Relaxed structures: I41/amd ZrSiO4(100) on F-43m CdSe(110)

2 cells of ZrSiO4(100) on 3 of CdSe(110), with [001] along [001]; the film is strained by +2.0% and −1.9% in the plane and −0.2% along its normal. The learned potential PET-MAD placed the film on the substrate, for up to three pairs of terminations. DFT then relaxed up to 6 Å on each side of the interface, with the rest of the substrate held and the rest of the film rigid, and the same atoms of each slab alone.

The strained slab of I41/amd ZrSiO4(100) alone (96 O, 24 Si and 24 Zr atoms), relaxed in r2SCAN+rVV10:
144
Lattice="0 6.1109 0 -12.9632 0 0 0 0 32" pbc="T T F"
O -7.797 4.419 6.609
O -1.316 4.419 6.609
O -11.038 5.396 6.609
O -4.557 5.396 6.609
O -8.969 0.688 7.639
O -6.625 0.688 7.641
O -2.488 0.688 7.639
O -0.143 0.688 7.641
O -12.21 3.017 7.641
O -9.866 3.017 7.64
O -5.729 3.017 7.641
O -3.384 3.017 7.64
Si -11.038 4.179 7.658
Si -4.556 4.179 7.658
Si -7.797 5.636 7.658
Si -1.316 5.636 7.658
Zr -11.038 1.009 7.813
Zr -4.556 1.009 7.813
Zr -7.797 2.696 7.813
Zr -1.316 2.696 7.813
O -7.798 4.654 9.004
O -1.317 4.654 9.004
O -11.037 5.162 9.005
O -4.555 5.162 9.005
O -11.037 1.5 9.84
O -4.556 1.5 9.84
O -7.798 2.205 9.84
O -1.316 2.205 9.84
O -9.003 0.018 11.059
O -6.592 0.016 11.055
O -2.521 0.018 11.059
O -0.11 0.016 11.055
Si -7.796 1.109 11.054
Si -1.315 1.109 11.054
Si -11.038 2.597 11.055
Si -4.557 2.597 11.055
O -12.243 3.689 11.055
O -9.832 3.688 11.059
O -5.761 3.689 11.055
O -3.351 3.688 11.059
Zr -7.797 4.172 11.055
Zr -1.315 4.172 11.055
Zr -11.038 5.645 11.055
Zr -4.556 5.645 11.055
O -11.043 1.53 12.274
O -4.562 1.53 12.274
O -7.79 2.176 12.273
O -1.309 2.176 12.273
O -7.796 4.585 13.132
O -1.315 4.585 13.132
O -11.04 5.232 13.132
O -4.558 5.232 13.132
O -9.841 3.061 14.349
O -3.359 3.061 14.349
O -8.994 0.646 14.351
O -6.595 0.648 14.352
O -2.512 0.646 14.351
O -0.114 0.648 14.352
Zr -11.037 1.095 14.352
Zr -4.555 1.095 14.352
Zr -7.799 2.609 14.352
Zr -1.317 2.609 14.352
O -12.239 3.057 14.354
O -5.758 3.057 14.354
Si -11.04 4.157 14.351
Si -4.558 4.157 14.351
Si -7.795 5.66 14.351
Si -1.314 5.66 14.351
O -7.802 4.586 15.571
O -1.321 4.586 15.571
O -11.031 5.231 15.57
O -4.55 5.231 15.57
O -11.037 1.53 16.429
O -4.556 1.53 16.429
O -7.799 2.177 16.429
O -1.317 2.177 16.429
O -6.6 0.006 17.647
O -0.118 0.006 17.647
Si -7.799 1.102 17.648
Si -1.317 1.102 17.648
Si -11.036 2.605 17.649
Si -4.554 2.605 17.649
O -12.235 3.702 17.649
O -9.836 3.704 17.65
O -5.753 3.702 17.649
O -3.355 3.704 17.65
Zr -7.796 4.151 17.649
Zr -1.314 4.151 17.649
Zr -11.04 5.664 17.649
Zr -4.558 5.664 17.649
O -8.999 0.002 17.651
O -2.517 0.002 17.651
O -11.043 1.53 18.869
O -4.562 1.53 18.869
O -7.79 2.176 18.867
O -1.309 2.176 18.867
O -7.796 4.585 19.727
O -1.315 4.585 19.727
O -11.04 5.232 19.727
O -4.558 5.232 19.727
O -9.001 0.634 20.94
O -6.594 0.634 20.943
O -2.519 0.634 20.94
O -0.113 0.634 20.943
Zr -11.038 1.116 20.948
Zr -4.557 1.116 20.948
Zr -7.798 2.588 20.947
Zr -1.316 2.588 20.947
O -12.242 3.073 20.945
O -9.836 3.072 20.939
O -5.761 3.073 20.945
O -3.354 3.072 20.939
Si -11.038 4.165 20.945
Si -4.557 4.165 20.945
Si -7.798 5.652 20.945
Si -1.316 5.652 20.945
O -7.8 4.556 22.16
O -1.319 4.556 22.16
O -11.038 5.26 22.159
O -4.556 5.26 22.159
O -11.036 1.596 22.997
O -4.554 1.596 22.997
O -7.801 2.11 22.997
O -1.319 2.11 22.997
Zr -7.798 4.056 24.183
Zr -1.316 4.056 24.183
Zr -11.039 5.753 24.184
Zr -4.557 5.753 24.184
Si -7.798 1.123 24.345
Si -1.316 1.123 24.345
Si -11.039 2.579 24.348
Si -4.558 2.579 24.348
O -12.212 3.742 24.365
O -9.865 3.741 24.366
O -5.731 3.742 24.365
O -3.383 3.741 24.366
O -8.973 6.074 24.365
O -6.624 6.073 24.36
O -2.491 6.074 24.365
O -0.143 6.073 24.36
O -11.041 1.367 25.396
O -4.559 1.367 25.396
O -7.797 2.335 25.395
O -1.315 2.335 25.395
